Relaxed structures: Fm-3m MgS(100) on Pnma YCrO3(100)

6 cells of MgS(100) on 2 of YCrO3(100), with [001] along [001]; the film is strained by +0.9% and −3.2% in the plane and +0.9% along its normal. The learned potential PET-MAD placed the film on the substrate, for up to three pairs of terminations. DFT then relaxed up to 6 Å on each side of the interface, with the rest of the substrate held and the rest of the film rigid, and the same atoms of each slab alone.

The interface (28 Cr, 42 Mg, 84 O, 42 S and 28 Y atoms), relaxed in r2SCAN+rVV10:
224
Lattice="5.2268 0 0 0 15.0477 0 0 0 50.4" pbc="T T F"
O 3.489 0.15 6.958
O 3.488 3.614 6.956
O 3.489 7.674 6.958
O 3.488 11.138 6.956
O 0.537 1.883 7.564
Y 2.733 5.645 7.557
O 0.537 9.407 7.564
Y 2.733 13.168 7.557
Cr 5.102 0.126 7.932
Cr 5.1 3.64 7.93
O 4.915 5.644 7.895
Cr 5.102 7.649 7.932
Cr 5.1 11.163 7.93
O 4.915 13.168 7.895
Y 2.654 1.884 8.075
Y 2.654 9.408 8.075
O 1.548 4.156 8.91
O 1.55 7.13 8.91
O 1.548 11.679 8.91
O 1.55 14.654 8.91
O 4.228 0.383 9.613
O 4.226 3.375 9.61
O 4.228 7.907 9.613
O 4.226 10.899 9.61
Y 0.137 5.643 10.207
Y 0.137 13.167 10.207
O 2.045 1.882 10.379
O 2.045 9.405 10.379
Cr 2.589 0.023 10.594
Cr 2.589 3.741 10.595
Cr 2.589 7.547 10.594
Cr 2.589 11.265 10.595
O 3.14 5.643 10.732
O 3.14 13.167 10.732
Y 5.125 1.881 11.019
Y 5.125 9.405 11.019
O 1.024 4.178 11.723
O 1.025 7.107 11.724
O 1.024 11.702 11.723
O 1.025 14.631 11.724
O 3.621 0.408 12.291
O 3.621 3.354 12.291
O 3.621 7.932 12.291
O 3.621 10.878 12.291
Y 2.518 5.643 13.009
Y 2.518 13.167 13.009
O 0.557 1.881 13.19
O 0.557 9.405 13.19
Cr 0 0 13.387
Cr 0 3.762 13.387
Cr 0 7.524 13.387
Cr 0 11.286 13.387
O 4.67 5.643 13.583
O 4.67 13.167 13.583
Y 2.709 1.881 13.764
Y 2.709 9.405 13.764
O 1.606 4.17 14.482
O 1.606 7.116 14.482
O 1.606 11.694 14.482
O 1.606 14.64 14.482
O 4.219 0.408 15.054
O 4.219 3.354 15.054
O 4.219 7.932 15.054
O 4.219 10.878 15.054
Y 0.095 5.643 15.773
Y 0.095 13.167 15.773
O 2.056 1.881 15.954
O 2.056 9.405 15.954
Cr 2.613 0 16.15
Cr 2.613 3.762 16.15
Cr 2.613 7.524 16.15
Cr 2.613 11.286 16.15
O 3.171 5.643 16.346
O 3.171 13.167 16.346
Y 5.132 1.881 16.527
Y 5.132 9.405 16.527
O 1.008 4.17 17.246
O 1.008 7.116 17.246
O 1.008 11.694 17.246
O 1.008 14.64 17.246
O 3.621 0.408 17.818
O 3.621 3.354 17.818
O 3.621 7.932 17.818
O 3.621 10.878 17.818
Y 2.518 5.643 18.536
Y 2.518 13.167 18.536
O 0.557 1.881 18.717
O 0.557 9.405 18.717
Cr 0 0 18.913
Cr 0 3.762 18.913
Cr 0 7.524 18.913
Cr 0 11.286 18.913
O 4.67 5.643 19.11
O 4.67 13.167 19.11
Y 2.709 1.881 19.291
Y 2.709 9.405 19.291
O 1.606 4.17 20.009
O 1.606 7.116 20.009
O 1.606 11.694 20.009
O 1.606 14.64 20.009
O 4.221 3.306 20.547
O 4.221 7.98 20.547
O 4.203 0.352 20.608
O 4.203 10.934 20.608
Y 0.104 5.643 21.247
Y 0.062 13.167 21.321
O 2.063 1.86 21.501
O 2.063 9.426 21.501
Cr 2.642 3.732 21.618
Cr 2.642 7.553 21.618
O 3.166 5.643 21.695
Cr 2.597 11.303 21.751
Cr 2.597 15.031 21.751
O 3.156 13.167 22.036
Y 5.105 1.825 22.07
Y 5.105 9.461 22.07
O 1.017 4.127 22.627
O 1.017 7.158 22.627
O 0.95 11.695 22.838
O 0.95 14.638 22.838
O 3.666 3.373 23.299
O 3.666 7.913 23.299
O 3.622 0.447 23.415
O 3.622 10.838 23.415
Y 2.664 5.643 23.865
O 0.495 1.951 24.265
Cr 0.157 3.888 24.264
Cr 0.157 7.397 24.263
O 0.495 9.335 24.265
Y 2.481 13.166 24.254
O 4.767 5.643 24.376
Cr 0.035 0.044 24.57
Cr 0.035 11.242 24.57
Y 2.599 1.985 24.814
Y 2.599 9.301 24.814
O 4.649 13.166 25.03
O 1.75 4.215 25.244
O 1.75 7.07 25.244
O 1.74 11.33 25.437
O 1.74 15.003 25.437
Mg 1.649 5.643 26.784
S 4.354 0.741 26.877
S 4.354 10.544 26.876
Mg 4.512 13.166 27.125
Mg 1.719 0.461 27.444
Mg 1.719 10.824 27.444
S 4.375 5.642 27.522
S 1.86 2.945 27.743
S 1.86 8.34 27.743
S 1.826 13.166 27.847
Mg 4.487 3.145 27.898
Mg 4.487 8.139 27.898
Mg 4.413 5.642 30.224
S 4.43 13.166 30.228
S 1.804 0.618 30.318
Mg 1.836 3.138 30.288
S 4.446 3.074 30.337
S 1.805 5.642 30.346
Mg 1.836 8.147 30.288
S 4.446 8.211 30.337
S 1.804 10.667 30.318
Mg 1.817 13.166 30.325
Mg 4.412 0.568 30.469
Mg 4.412 10.717 30.469
Mg 1.808 0.626 32.952
S 4.421 0.626 32.952
S 1.808 3.134 32.952
Mg 4.421 3.134 32.952
Mg 1.808 5.642 32.952
S 4.421 5.642 32.952
S 1.808 8.15 32.952
Mg 4.421 8.15 32.952
Mg 1.808 10.658 32.952
S 4.421 10.658 32.952
S 1.808 13.166 32.952
Mg 4.421 13.166 32.952
S 1.808 0.626 35.567
Mg 4.421 0.626 35.567
Mg 1.808 3.134 35.567
S 4.421 3.134 35.567
S 1.808 5.642 35.567
Mg 4.421 5.642 35.567
Mg 1.808 8.15 35.567
S 4.421 8.15 35.567
S 1.808 10.658 35.567
Mg 4.421 10.658 35.567
Mg 1.808 13.166 35.567
S 4.421 13.166 35.567
Mg 1.808 0.626 38.182
S 4.421 0.626 38.182
S 1.808 3.134 38.182
Mg 4.421 3.134 38.182
Mg 1.808 5.642 38.182
S 4.421 5.642 38.182
S 1.808 8.15 38.182
Mg 4.421 8.15 38.182
Mg 1.808 10.658 38.182
S 4.421 10.658 38.182
S 1.808 13.166 38.182
Mg 4.421 13.166 38.182
S 1.808 0.624 40.763
Mg 4.423 0.625 40.847
Mg 1.81 3.133 40.847
S 4.422 3.132 40.763
S 1.808 5.64 40.763
Mg 4.423 5.641 40.847
Mg 1.81 8.149 40.847
S 4.422 8.148 40.763
S 1.808 10.656 40.763
Mg 4.423 10.657 40.847
Mg 1.81 13.165 40.847
S 4.422 13.164 40.763
Mg 1.808 0.624 43.284
Mg 4.421 3.132 43.284
Mg 1.808 5.64 43.284
Mg 4.421 8.148 43.284
Mg 1.808 10.656 43.284
Mg 4.421 13.164 43.284
S 4.422 0.623 43.475
S 1.809 3.131 43.475
S 4.422 5.639 43.475
S 1.809 8.147 43.475
S 4.422 10.655 43.475
S 1.809 13.163 43.475

The strained slab of Fm-3m MgS(100) alone (42 Mg and 42 S atoms), relaxed in r2SCAN+rVV10:
84
Lattice="5.2268 0 0 0 15.0477 0 0 0 30.24" pbc="T T F"
S 4.366 0.623 7.198
S 1.753 3.131 7.198
S 4.366 5.639 7.198
S 1.753 8.147 7.198
S 4.366 10.655 7.198
S 1.753 13.163 7.198
Mg 1.752 0.624 7.393
Mg 4.365 3.131 7.393
Mg 1.752 5.639 7.393
Mg 4.365 8.147 7.393
Mg 1.752 10.655 7.393
Mg 4.365 13.163 7.393
Mg 4.366 0.625 9.842
Mg 1.753 3.133 9.842
Mg 4.366 5.641 9.842
Mg 1.753 8.149 9.842
Mg 4.366 10.657 9.842
Mg 1.753 13.165 9.842
S 1.753 0.625 9.909
S 4.366 3.133 9.909
S 1.753 5.641 9.909
S 4.366 8.149 9.909
S 1.753 10.657 9.909
S 4.366 13.165 9.909
Mg 1.752 0.628 12.505
S 4.366 0.628 12.505
S 1.752 3.136 12.505
Mg 4.366 3.136 12.505
Mg 1.752 5.644 12.505
S 4.366 5.644 12.505
S 1.752 8.152 12.505
Mg 4.366 8.152 12.505
Mg 1.752 10.66 12.505
S 4.366 10.66 12.505
S 1.752 13.168 12.505
Mg 4.366 13.168 12.505
S 1.752 0.628 15.12
Mg 4.366 0.628 15.12
Mg 1.752 3.136 15.12
S 4.366 3.136 15.12
S 1.752 5.644 15.12
Mg 4.366 5.644 15.12
Mg 1.752 8.152 15.12
S 4.366 8.152 15.12
S 1.752 10.66 15.12
Mg 4.366 10.66 15.12
Mg 1.752 13.168 15.12
S 4.366 13.168 15.12
Mg 1.752 0.628 17.735
S 4.366 0.628 17.735
S 1.752 3.136 17.735
Mg 4.366 3.136 17.735
Mg 1.752 5.644 17.735
S 4.366 5.644 17.735
S 1.752 8.152 17.735
Mg 4.366 8.152 17.735
Mg 1.752 10.66 17.735
S 4.366 10.66 17.735
S 1.752 13.168 17.735
Mg 4.366 13.168 17.735
S 1.752 0.626 20.316
S 4.366 3.134 20.316
S 1.752 5.642 20.316
S 4.366 8.15 20.316
S 1.752 10.658 20.316
S 4.366 13.166 20.316
Mg 4.368 0.627 20.4
Mg 1.754 3.135 20.4
Mg 4.368 5.643 20.4
Mg 1.754 8.15 20.4
Mg 4.368 10.658 20.4
Mg 1.754 13.166 20.4
Mg 1.752 0.626 22.837
Mg 4.365 3.134 22.837
Mg 1.752 5.642 22.837
Mg 4.365 8.15 22.837
Mg 1.752 10.658 22.837
Mg 4.365 13.166 22.837
S 4.366 0.625 23.028
S 1.753 3.133 23.028
S 4.366 5.641 23.028
S 1.753 8.149 23.028
S 4.366 10.657 23.028
S 1.753 13.165 23.028
